Relaxed point defects in La2MgSe3Te (Pnma)

Each is one defect in a periodic cell, named by the atoms that it adds and removes. Nearby atoms may have rearranged, and its site needn't be the most stable one. Unless it was free, the lattice is the bulk crystal's, which may come from another functional.

Ca in place of one La atom (CaLa15Mg8Se24Te8, charge -1), loosely relaxed in r2SCAN:
56
Lattice="0 8.8573 -7.3089 0 8.8573 7.3089 14.395 0 0" pbc="T T T"
Ca 0.007 8.865 -7.287
Se 2.566 8.701 -5.729
Se 13.431 6.702 -5.496
Te 13.174 11.042 -5.446
Se 9.751 8.662 -5.236
Mg 1.452 6.696 -4.599
La 3.073 11.055 -3.871
La 7.171 8.845 -3.675
La 11.292 6.628 -3.466
Mg 12.922 11.072 -2.741
Se 4.623 4.259 -2.071
Se 4.616 9.048 -2.068
Se 4.629 13.123 -2.089
Te 1.291 6.656 -1.871
Se 8.129 11.058 -1.87
Se 0.982 2.177 -1.776
Te 8.451 6.642 -1.791
Se 0.938 11.111 -1.759
Te 8.495 15.494 -1.792
Se 11.861 4.214 -1.606
Se 11.831 9.04 -1.588
Se 11.792 13.083 -1.588
Mg 5.715 2.221 -0.94
Mg 5.695 11.092 -0.947
La 4.091 6.652 -0.193
La 3.987 15.538 -0.211
La 0.042 4.385 -0.016
La 0.016 8.868 -0.002
La 14.348 13.378 0.01
La 10.378 2.178 0.189
La 10.315 11.051 0.2
Mg 8.71 6.609 0.928
Mg 8.678 15.489 0.924
Se 2.596 4.632 1.599
Se 2.578 8.672 1.598
Se 2.539 13.488 1.592
Te 5.905 2.223 1.778
Se 13.452 6.641 1.752
Te 5.924 11.067 1.768
Se 6.243 15.484 1.827
Se 6.28 6.646 1.867
Te 13.128 11.079 1.877
Se 9.79 4.595 2.072
Se 9.786 8.656 2.06
Se 9.758 13.451 2.063
Mg 1.464 6.641 2.74
La 3.088 11.081 3.456
La 7.214 4.419 3.644
La 7.183 13.282 3.641
La 7.217 8.873 3.653
La 11.349 6.67 3.885
Mg 12.973 10.997 4.609
Se 4.639 9.047 5.227
Te 1.209 6.716 5.439
Se 8.144 11.089 5.445
Se 11.842 9.016 5.747

Ca in place of one La atom (CaLa15Mg8Se24Te8, charge +1), relaxed in r2SCAN:
56
Lattice="0 8.8573 -7.3089 0 8.8573 7.3089 14.395 0 0" pbc="T T T"
Ca 0.222 9.035 -6.981
Se 2.711 8.668 -5.651
Se 13.485 6.792 -5.479
Se 6.335 6.652 -5.412
Se 9.819 8.652 -5.233
Mg 1.52 6.644 -4.606
La 3.125 11.088 -3.831
La 7.245 4.413 -3.602
La 7.247 8.914 -3.614
La 7.057 13.373 -3.555
La 11.344 6.572 -3.443
Mg 12.862 11.06 -2.747
Se 4.641 4.253 -2.077
Se 4.631 9.058 -2.054
Se 4.51 13.181 -1.991
Te 1.281 6.601 -1.908
Se 8.119 2.192 -1.799
Te 8.527 6.65 -1.768
Se 8.074 11.157 -1.822
Se 0.895 11.286 -1.837
Se 1.146 2.168 -1.686
Se 11.818 3.906 -1.664
Se 11.814 9.019 -1.608
Se 11.704 13.014 -1.552
Mg 5.649 2.189 -0.913
Mg 5.638 11.105 -0.889
La 4.066 6.633 -0.202
La 0.068 8.932 -0.17
La 14.371 4.375 -0.063
La 4.203 15.567 -0.055
La 14.208 13.389 0.075
La 10.264 10.978 0.243
La 10.156 2.31 0.364
Mg 8.575 6.732 0.937
Mg 8.757 15.471 0.932
Se 2.523 13.502 1.447
Se 13.349 6.709 1.495
Se 2.56 8.721 1.542
Se 2.495 4.662 1.66
Te 5.965 2.277 1.805
Te 13.143 11.031 1.846
Te 5.97 11.085 1.81
Te 13.007 2.269 1.855
Se 6.188 6.715 1.91
Se 9.557 4.599 2.021
Se 9.81 8.621 2.138
Se 9.807 13.438 2.094
Mg 1.312 6.743 2.547
La 3.136 11.104 3.425
La 11.34 6.306 3.659
La 7.227 8.872 3.704
Mg 13.24 10.912 4.555
Te 0.491 6.989 5.232
Se 4.599 8.987 5.246
Se 12.707 8.413 5.399
Te 8.635 6.687 5.517

Ca in place of one La atom (CaLa15Mg8Se24Te8, charge +3), loosely relaxed in r2SCAN:
56
Lattice="0 8.8573 -7.3089 0 8.8573 7.3089 14.395 0 0" pbc="T T T"
Ca 14.341 8.821 -7.004
Se 2.594 8.769 -5.712
Se 6.333 6.663 -5.486
Te 12.875 10.979 -5.441
Se 9.883 8.475 -5.175
Mg 1.583 6.687 -4.557
La 3.342 11.052 -3.866
La 7.149 4.49 -3.657
La 11.529 6.692 -3.47
La 7.356 8.767 -3.542
La 7.384 13.382 -3.524
Mg 13.076 11.102 -2.771
Se 4.614 4.197 -2.092
Se 4.74 8.985 -2.069
Se 4.747 13.178 -2.101
Te 1.172 6.342 -1.854
Se 1.116 11.113 -1.895
Se 8.219 11.069 -1.86
Te 8.782 6.456 -1.731
Se 11.983 9.029 -1.65
Se 11.703 3.965 -1.566
Se 11.95 13.134 -1.64
Mg 5.762 11.092 -0.978
Mg 5.776 2.23 -0.938
La 4.089 6.578 -0.209
La 4.03 15.614 -0.209
La 0.166 8.908 -0.105
La 0.122 13.325 -0.058
La 10.531 11.062 0.025
La 14.315 4.399 0.316
La 9.879 2.21 0.619
Mg 8.769 6.79 0.975
Mg 8.761 15.323 0.98
Se 2.709 8.648 1.534
Se 2.694 13.526 1.544
Se 2.572 4.565 1.62
Te 6.462 2.23 1.726
Te 6.02 11.089 1.734
Se 6.342 6.607 1.84
Se 13.563 6.746 1.754
Te 13.217 11.058 1.809
Se 13.565 15.427 1.798
Se 9.931 4.809 2.143
Se 9.848 8.885 2.182
Se 9.862 13.231 2.195
Mg 1.595 6.683 2.793
La 3.279 11.096 3.208
La 7.13 8.812 3.643
Mg 10.577 11.057 3.778
La 11.538 6.643 3.885
Se 4.609 9.132 5.213
Se 13.277 11.023 5.341
Se 8.269 11.081 5.315
Te 1.118 6.976 5.454
Te 8.79 6.865 5.588
Se 11.633 9.281 5.781

Ca in place of one La atom (CaLa15Mg8Se24Te8, charge +2, atomic moments summing to 0.6 μB), loosely relaxed in r2SCAN:
56
Lattice="0 8.8573 -7.3089 0 8.8573 7.3089 14.395 0 0" pbc="T T T"
Ca 14.278 8.728 -6.783
Se 2.575 8.682 -5.707
Te 13.038 11.106 -5.384
Se 13.491 6.47 -5.329
Se 9.862 8.611 -5.241
Mg 1.574 6.611 -4.526
La 3.204 11.05 -3.869
La 7.121 4.505 -3.672
La 7.248 8.886 -3.69
La 11.316 6.679 -3.336
Mg 13.028 11.096 -2.693
Se 4.582 4.153 -2.109
Se 4.676 9.039 -2.079
Se 4.646 13.191 -2.09
Se 8.162 11.113 -1.897
Te 1.315 6.535 -1.819
Se 1.048 11.114 -1.763
Te 8.414 6.667 -1.743
Se 11.905 9.058 -1.581
Se 11.891 13.136 -1.599
Se 11.732 4.25 -1.546
Mg 5.814 2.216 -0.96
Mg 5.718 11.113 -0.983
La 4.144 6.591 -0.205
La 4.046 15.581 -0.2
La 14.354 4.252 -0.084
La 0.071 8.867 0.003
La 10.404 11.075 0.073
La 14.39 13.286 0.055
La 10.212 2.358 0.439
Mg 8.802 15.426 0.947
Mg 8.767 6.792 0.961
Se 2.565 4.505 1.523
Se 2.64 13.472 1.531
Se 13.508 6.531 1.636
Se 2.639 8.588 1.596
Te 6.156 2.325 1.731
Te 5.978 11.064 1.744
Se 6.344 15.514 1.754
Se 6.334 6.704 1.874
Te 13.133 11.079 1.922
Se 9.856 4.782 2.139
Se 9.89 8.84 2.168
Se 9.814 13.303 2.201
Mg 1.496 6.536 2.694
La 3.243 11.023 3.259
La 7.275 4.541 3.73
La 7.259 8.862 3.664
La 11.525 6.63 3.832
Mg 10.98 11.389 3.931
Se 4.659 9.089 5.212
Se 8.352 11.133 5.327
Te 1.039 6.957 5.424
Se 14.328 10.215 5.374
Te 8.762 6.785 5.537
Se 12.063 9.391 5.548
